Relaxed point defects in Ta4Ni2C (Fd-3m)

Each is one defect in a periodic cell, named by the atoms that it adds and removes. Nearby atoms may have rearranged, and its site needn't be the most stable one. Unless it was free, the lattice is the bulk crystal's, which may come from another functional.

One interstitial H atom (C4HNi8Ta16), relaxed in r2SCAN with the lattice free:
29
Lattice="5.8128 -5.8126 -0.0076 -0.0083 -5.8133 5.8145 -5.8135 -0.0083 -5.8144" pbc="T T T"
Ta -2.237 -4.346 -4.365
Ta -4.37 -2.215 -4.363
Ni 0.497 -5.264 -3.438
C -0.005 -8.7 -2.905
C -2.915 -5.796 -2.909
Ta -2.912 -0.04 -2.945
Ni -2.385 -2.39 -2.384
Ta -4.369 -4.342 -2.235
Ta 0.679 -7.233 -1.462
Ta -1.463 -5.122 -1.452
Ta 1.431 -4.332 -0.675
Ni 3.422 -6.339 -0.508
Ni -0.538 -2.369 -0.518
Ta -0.012 -11.614 0.001
C -2.921 -8.7 -0.001
Ta 2.898 -8.698 -0.025
C -0.014 -5.788 0.004
Ni 0.522 -9.221 0.515
Ni -3.441 -5.256 0.506
Ta -1.463 -7.253 0.675
Ta 1.444 -6.459 1.451
Ta -0.699 -4.342 1.469
Ta 4.353 -7.244 2.242
Ni 2.371 -9.172 2.309
Ta -0.026 -8.691 2.899
Ni -0.527 -6.318 3.439
H 2.708 -10.006 3.735
Ta 4.377 -9.379 4.381
Ta 2.209 -7.227 4.37
